Relaxed structures: Pnma ZrPtGe(100) on Pnma FeB(210)

1 cell of ZrPtGe(100) on 1 of FeB(210), with [010] along [001]; the film is strained by +4.1% and +2.3% in the plane and −2.7% along its normal. The learned potential PET-MAD placed the film on the substrate, for up to three pairs of terminations. DFT then relaxed up to 6 Å on each side of the interface, with the rest of the substrate held and the rest of the film rigid, and the same atoms of each slab alone.

The interface (24 B, 24 Fe, 8 Ge, 8 Pt and 8 Zr atoms), relaxed in r2SCAN+rVV10:
72
Lattice="4.0674 0 0 0 8.0003 0 0 0 38.4" pbc="T T F"
B 1.568 3.647 7.305
B 0.466 7.647 7.305
Fe 1.55 1.514 7.446
Fe 0.484 5.514 7.446
Fe 3.583 3.109 7.877
Fe 2.518 7.109 7.877
B 3.602 0.977 8.018
B 2.499 4.977 8.018
B 0.466 1.772 9.301
B 1.568 5.772 9.301
Fe 1.55 3.639 9.442
Fe 0.484 7.639 9.442
Fe 2.518 1.234 9.873
Fe 3.583 5.234 9.873
B 3.602 3.102 10.014
B 2.499 7.102 10.014
B 0.466 3.897 11.297
B 1.568 7.897 11.297
Fe 0.484 1.764 11.438
Fe 1.55 5.764 11.438
Fe 2.518 3.36 11.869
Fe 3.583 7.36 11.869
B 2.499 1.227 12.01
B 3.602 5.227 12.01
B 1.568 2.022 13.293
B 0.466 6.022 13.293
Fe 0.484 3.889 13.434
Fe 1.55 7.89 13.434
Fe 3.577 1.475 13.877
Fe 2.524 5.481 13.868
B 2.515 3.341 14.008
B 3.6 7.34 14.003
B 0.471 0.115 15.286
B 1.571 4.12 15.275
Fe 1.528 1.987 15.417
Fe 0.501 5.972 15.434
Fe 2.525 7.585 15.828
Fe 3.584 3.57 15.879
B 3.631 1.441 16.037
B 2.504 5.431 16.016
B 1.626 6.233 17.324
Fe 0.519 0.044 17.391
Fe 1.509 4.037 17.404
B 0.386 2.207 17.483
Fe 2.411 1.668 17.674
Fe 3.639 5.625 17.761
B 2.568 7.597 18.003
B 3.555 3.5 18.272
Zr 1.684 6.094 19.682
Zr 3.864 1.109 19.783
Pt 3.77 4.188 20.406
Ge 1.753 2.773 21.107
Ge 3.755 6.714 21.455
Pt 1.748 0.267 21.885
Zr 1.747 5.085 22.746
Zr 3.773 2.198 23.021
Pt 3.785 7.053 23.962
Ge 1.748 0.575 24.45
Ge 3.776 4.543 24.587
Pt 1.741 3.062 25.178
Zr 1.743 6.136 25.964
Zr 3.778 1.108 26.324
Pt 3.776 4.186 27.135
Ge 1.742 2.71 27.716
Ge 3.78 6.692 27.766
Pt 1.748 0.185 28.393
Zr 1.744 5.238 29.284
Zr 3.78 2.012 29.661
Pt 3.778 7.128 30.215
Ge 1.747 0.479 31.041
Pt 1.747 3.158 31.114
Ge 3.776 4.677 31.136

The strained slab of Pnma ZrPtGe(100) alone (8 Ge, 8 Pt and 8 Zr atoms), relaxed in r2SCAN+rVV10:
24
Lattice="4.0674 0 0 0 8.0003 0 0 0 25.6" pbc="T T F"
Zr 1.773 5.47 7.097
Zr 3.807 0.928 7.455
Pt 3.807 3.898 7.983
Ge 1.773 2.511 8.315
Ge 3.808 6.436 8.662
Pt 1.774 7.931 9.216
Zr 1.774 4.871 10.09
Zr 3.807 1.948 10.416
Pt 3.808 6.813 11.23
Ge 1.775 0.305 11.784
Ge 3.807 4.313 11.93
Pt 1.772 2.813 12.506
Zr 1.774 5.887 13.291
Zr 3.81 0.859 13.652
Pt 3.807 3.937 14.463
Ge 1.773 2.461 15.044
Ge 3.811 6.443 15.094
Pt 1.779 7.936 15.72
Zr 1.775 4.989 16.612
Zr 3.812 1.763 16.988
Pt 3.809 6.879 17.543
Ge 1.779 0.23 18.369
Pt 1.778 2.909 18.442
Ge 3.807 4.428 18.464

The interface (24 B, 24 Fe, 8 Ge, 8 Pt and 8 Zr atoms), relaxed in r2SCAN+rVV10:
72
Lattice="4.0674 0 0 0 8.0003 0 0 0 38.4" pbc="T T F"
B 1.568 3.647 7.103
B 0.466 7.647 7.103
Fe 1.55 1.514 7.244
Fe 0.484 5.514 7.244
Fe 3.583 3.109 7.675
Fe 2.518 7.109 7.675
B 3.602 0.977 7.816
B 2.499 4.977 7.816
B 0.466 1.772 9.099
B 1.568 5.772 9.099
Fe 1.55 3.639 9.24
Fe 0.484 7.639 9.24
Fe 2.518 1.234 9.671
Fe 3.583 5.234 9.671
B 3.602 3.102 9.812
B 2.499 7.102 9.812
B 0.466 3.897 11.095
B 1.568 7.897 11.095
Fe 0.484 1.764 11.236
Fe 1.55 5.764 11.236
Fe 2.518 3.36 11.667
Fe 3.583 7.36 11.667
B 2.499 1.227 11.808
B 3.602 5.227 11.808
B 1.568 2.022 13.091
B 0.466 6.022 13.091
Fe 0.484 3.889 13.232
Fe 1.55 7.89 13.232
Fe 3.573 1.475 13.691
Fe 2.525 5.488 13.655
B 2.511 3.334 13.773
B 3.599 7.355 13.819
B 1.581 4.135 15.015
B 0.466 0.146 15.108
Fe 0.499 6.01 15.222
Fe 1.546 1.989 15.268
Fe 3.599 3.597 15.577
Fe 2.522 7.604 15.711
B 2.495 5.462 15.789
B 3.602 1.459 15.885
Fe 1.507 4.039 17.015
B 0.432 2.268 17.231
B 1.592 6.192 17.17
Fe 0.511 0.107 17.259
Fe 3.641 5.688 17.51
Fe 2.479 1.715 17.766
B 3.563 3.633 17.76
B 2.503 7.483 17.945
Zr 1.811 4.792 19.346
Pt 1.943 7.929 19.967
Ge 3.93 6.386 20.413
Ge 1.943 2.328 20.5
Pt 3.956 3.774 21.269
Zr 3.944 0.84 21.932
Zr 1.919 5.916 22.332
Pt 1.917 2.791 23.17
Ge 3.952 4.297 23.741
Ge 1.912 0.307 23.815
Pt 3.945 6.808 24.433
Zr 3.947 1.881 25.219
Zr 1.915 4.854 25.58
Pt 1.912 7.934 26.369
Ge 1.914 2.458 27.043
Ge 3.946 6.434 26.951
Pt 3.949 3.917 27.699
Zr 3.946 0.94 28.418
Zr 1.913 5.767 28.834
Pt 1.916 2.908 29.59
Ge 3.947 4.454 30.45
Pt 3.945 6.931 30.355
Ge 1.913 0.295 30.674
Zr 3.95 1.929 31.293

The strained slab of Pnma ZrPtGe(100) alone (8 Ge, 8 Pt and 8 Zr atoms), relaxed in r2SCAN+rVV10:
24
Lattice="4.0674 0 0 0 8.0003 0 0 0 25.6" pbc="T T F"
Zr 1.925 4.772 6.884
Ge 3.958 6.417 7.479
Ge 1.924 2.247 7.829
Pt 1.925 7.753 7.808
Pt 3.958 3.793 8.546
Zr 3.958 0.899 9.365
Zr 1.925 5.782 9.743
Pt 1.925 2.79 10.497
Ge 3.959 4.214 11.141
Ge 1.924 0.241 11.225
Pt 3.956 6.736 11.836
Zr 3.958 1.809 12.622
Zr 1.926 4.782 12.982
Pt 1.923 7.862 13.771
Ge 1.925 2.386 14.445
Ge 3.957 6.361 14.354
Pt 3.96 3.845 15.101
Zr 3.957 0.868 15.821
Zr 1.924 5.695 16.237
Pt 1.927 2.836 16.993
Pt 3.956 6.859 17.758
Ge 3.958 4.382 17.853
Ge 1.924 0.223 18.077
Zr 3.961 1.857 18.696

The interface (24 B, 24 Fe, 8 Ge, 8 Pt and 8 Zr atoms), relaxed in r2SCAN+rVV10:
72
Lattice="4.0674 0 0 0 8.0003 0 0 0 38.4" pbc="T T F"
B 1.568 3.647 7.306
B 0.466 7.647 7.306
Fe 1.55 1.514 7.447
Fe 0.484 5.514 7.447
Fe 3.583 3.109 7.878
Fe 2.518 7.109 7.878
B 3.602 0.977 8.019
B 2.499 4.977 8.019
B 0.466 1.772 9.302
B 1.568 5.772 9.302
Fe 1.55 3.639 9.443
Fe 0.484 7.639 9.443
Fe 2.518 1.234 9.874
Fe 3.583 5.234 9.874
B 3.602 3.102 10.015
B 2.499 7.102 10.015
B 0.466 3.897 11.298
B 1.568 7.897 11.298
Fe 0.484 1.764 11.439
Fe 1.55 5.764 11.439
Fe 2.518 3.36 11.87
Fe 3.583 7.36 11.87
B 2.499 1.227 12.011
B 3.602 5.227 12.011
B 1.568 2.022 13.294
B 0.466 6.022 13.294
Fe 0.484 3.889 13.435
Fe 1.55 7.89 13.435
Fe 3.579 1.484 13.869
Fe 2.524 5.488 13.884
B 2.498 3.355 14.005
B 3.599 7.352 14.01
B 0.478 0.135 15.29
B 1.569 4.15 15.296
Fe 1.558 2.01 15.43
Fe 0.48 6.01 15.455
Fe 3.581 3.617 15.843
Fe 2.514 7.605 15.844
B 3.62 1.462 15.991
B 2.478 5.485 16.039
B 0.456 2.269 17.28
Fe 1.541 4.12 17.4
B 1.543 6.265 17.398
Fe 0.498 0.114 17.451
Fe 2.499 1.677 17.748
Fe 3.553 5.772 17.84
B 3.597 3.648 17.944
B 2.505 7.588 18.02
Pt 0.493 2.22 19.478
Ge 2.524 3.874 19.769
Ge 0.633 7.545 19.849
Pt 2.687 6.276 20.637
Zr 2.6 1.251 21.226
Zr 0.566 4.189 21.717
Pt 0.61 7.277 22.529
Ge 0.567 1.756 23.146
Ge 2.626 5.772 23.104
Pt 2.599 3.249 23.736
Zr 2.621 0.2 24.568
Zr 0.589 5.228 24.929
Pt 0.585 2.147 25.718
Ge 2.62 3.643 26.332
Ge 0.587 7.643 26.412
Pt 2.624 6.144 26.91
Zr 2.615 1.278 27.874
Zr 0.584 4.165 28.146
Pt 0.585 7.341 29.009
Ge 2.615 5.8 29.409
Ge 0.583 1.883 29.966
Pt 2.615 3.359 30.284
Zr 2.616 0.204 30.815
Zr 0.58 5.033 31.112

The strained slab of Pnma ZrPtGe(100) alone (8 Ge, 8 Pt and 8 Zr atoms), relaxed in r2SCAN+rVV10:
24
Lattice="4.0674 0 0 0 8.0003 0 0 0 25.6" pbc="T T F"
Pt 0.571 2.121 6.991
Ge 2.605 3.765 7.069
Ge 0.571 7.541 7.315
Pt 2.605 6.226 7.994
Zr 2.605 1.249 8.595
Zr 0.571 4.206 8.961
Pt 0.571 7.293 9.918
Ge 0.571 1.782 10.535
Ge 2.605 5.76 10.45
Pt 2.605 3.259 11.142
Zr 2.604 0.181 11.937
Zr 0.572 5.208 12.298
Pt 0.569 2.128 13.086
Ge 2.603 3.624 13.701
Ge 0.571 7.624 13.781
Pt 2.608 6.124 14.278
Zr 2.598 1.259 15.243
Zr 0.568 4.146 15.515
Pt 0.568 7.322 16.378
Ge 2.599 5.781 16.778
Ge 0.566 1.863 17.335
Pt 2.599 3.34 17.653
Zr 2.599 0.185 18.184
Zr 0.563 5.014 18.481
